Relaxed surfaces of RuIrSn8 (C222)

Miller indices refer to the conventional cell with roughly a = 6.3 Å, b = 11.4 Å, c = 6.3 Å. A slab's termination, or an adsorbate's site, needn't be the most stable one. Unless it was free, the lattice is the bulk crystal's, which may come from another functional.

A (010) slab (3 Ir, 3 Ru and 24 Sn atoms), relaxed in r2SCAN:
30
Lattice="6.2768 0 0 0 6.2952 0 0 0 29.2372" pbc="T T F"
Sn 4.442 1.461 7.221
Sn 1.459 1.847 7.208
Sn 4.818 4.448 7.208
Sn 1.834 4.834 7.221
Ru 0 0 8.612
Ir 3.138 3.148 9.107
Sn 1.955 1.043 10.235
Sn 4.322 5.252 10.235
Sn 5.229 1.991 10.269
Sn 1.048 4.304 10.269
Sn 1.165 1.128 13.129
Sn 4.284 2.003 13.125
Sn 1.993 4.292 13.125
Sn 5.111 5.167 13.129
Ru 3.138 0 14.619
Ir 0 3.148 14.619
Sn 5.111 1.128 16.108
Sn 1.993 2.003 16.112
Sn 4.284 4.292 16.112
Sn 1.165 5.167 16.108
Sn 4.322 1.043 19.002
Sn 1.048 1.991 18.968
Sn 5.229 4.304 18.968
Sn 1.955 5.252 19.002
Ir 3.138 3.148 20.131
Ru 0 0 20.625
Sn 1.834 1.461 22.016
Sn 4.818 1.847 22.029
Sn 1.459 4.448 22.029
Sn 4.442 4.834 22.016

A (111) slab (3 Ir, 3 Ru and 24 Sn atoms), relaxed in r2SCAN with the first 10 atoms held:
30
Lattice="6.6716 0 0 2.9527 8.3851 0 0 0 25.8567" pbc="T T F"
Sn 7.475 5.082 11.368
Sn 8.553 8.151 11.373
Sn 4.79 7.76 11.818
Ru 3.719 1.067 12.913
Sn 5.96 2.605 12.903
Sn 2.916 3.706 12.933
Ir 5.195 5.26 12.913
Sn 7.071 6.985 13.979
Sn 1.478 1.253 14.439
Sn 3.32 6.537 14.488
Sn 0.797 0.526 7.446
Sn 1.827 3.362 7.462
Sn 4.843 3.023 7.816
Sn 6.031 7.315 8.355
Ir 5.209 0.512 8.824
Ru 6.699 4.768 8.802
Sn 8.88 6.309 8.856
Sn 7.061 2.274 9.958
Sn 3.311 1.779 10.287
Sn 4.458 5.019 10.254
Sn 4.52 1.375 15.534
Sn 5.621 4.583 15.573
Sn 1.849 4.108 15.882
Sn 0.037 0.041 16.97
Ir 2.267 1.581 17.002
Ru 3.725 5.856 17.034
Sn 5.839 7.392 17.476
Sn 4.088 3.343 18.014
Sn 7.119 2.922 18.421
Sn 8.156 5.795 18.39

A (131) slab (4 Ir, 4 Ru and 32 Sn atoms), relaxed in r2SCAN with the first 18 atoms held:
40
Lattice="8.8898 0 0 2.242 8.8946 0 0 0 26.2832" pbc="T T F"
Sn 8.884 8.571 10.941
Sn 3.829 3.805 11.355
Sn 9.466 3.801 11.358
Ir 4.419 1.13 11.687
Ru 8.864 1.13 11.687
Sn 2.785 7.388 12.019
Sn 6.079 7.349 12.054
Sn 6.669 2.551 12.427
Sn 8.87 6.133 13.094
Sn 2.168 1.689 13.189
Sn 4.426 5.239 13.883
Sn 5.008 0.469 14.3
Sn 8.261 0.473 14.297
Ir 2.203 6.693 14.629
Ru 6.648 6.693 14.629
Sn 1.621 4.017 14.996
Sn 7.217 4.056 14.961
Sn 4.453 8.114 15.369
Sn 6.651 4.456 7.317
Sn 2.22 3.154 8.048
Sn 8.242 7.078 8.511
Sn 5.157 7.045 8.666
Ru 4.426 4.491 8.794
Ir 8.888 4.481 8.799
Sn 5.064 1.93 9.143
Sn 8.254 1.882 9.137
Sn 2.234 5.897 9.45
Sn 2.204 0.668 10.069
Sn 6.651 4.943 10.382
Sn 4.339 2.859 15.937
Sn 8.84 7.174 16.24
Sn 8.825 1.952 16.845
Sn 2.739 5.957 17.235
Sn 6.015 5.957 17.192
Ir 6.589 3.336 17.484
Ru 2.131 3.366 17.572
Sn 5.924 0.762 17.736
Sn 2.831 0.804 17.773
Sn 8.806 4.672 18.319
Sn 4.387 3.457 18.992

A (130) slab (4 Ir, 4 Ru and 32 Sn atoms), relaxed in r2SCAN with the first 14 atoms held:
40
Lattice="6.2952 0 0 0 11.1044 0 0 0 27.3914" pbc="T T F"
Sn 1.994 10.349 11.414
Sn 5.147 11.05 11.822
Sn 4.301 6.18 12.162
Sn 1.148 6.854 12.613
Ru 0 4.401 12.844
Sn 1.148 1.949 13.074
Sn 4.301 2.623 13.526
Sn 5.147 8.857 13.866
Sn 1.994 9.558 14.274
Ir 3.148 7.062 14.508
Sn 1.994 4.567 14.741
Sn 5.147 5.267 15.15
Sn 4.301 0.398 15.49
Sn 1.148 1.071 15.941
Sn 5.289 8.832 7.285
Sn 1.946 9.76 7.598
Ir 3.19 7.418 8.043
Sn 1.663 5.196 8.053
Sn 5.075 5.634 8.469
Sn 4.061 0.509 8.951
Sn 0.946 1.506 9.507
Ru 6.243 10.139 9.477
Sn 1.059 7.65 9.735
Sn 4.237 8.439 10.278
Sn 5.103 3.529 10.538
Sn 1.966 4.253 10.901
Ir 3.125 1.752 11.169
Ru 0.029 9.702 16.197
Sn 1.158 7.225 16.443
Sn 4.357 7.936 16.836
Sn 5.241 3.074 17.126
Sn 2.027 3.811 17.611
Ir 3.211 1.34 17.839
Sn 2.2 9.927 17.831
Sn 5.423 10.948 18.375
Sn 4.388 5.774 18.841
Sn 1.477 6.256 19.271
Ru 6.259 4.026 19.403
Sn 1.192 1.672 19.766
Sn 4.13 2.611 20.056
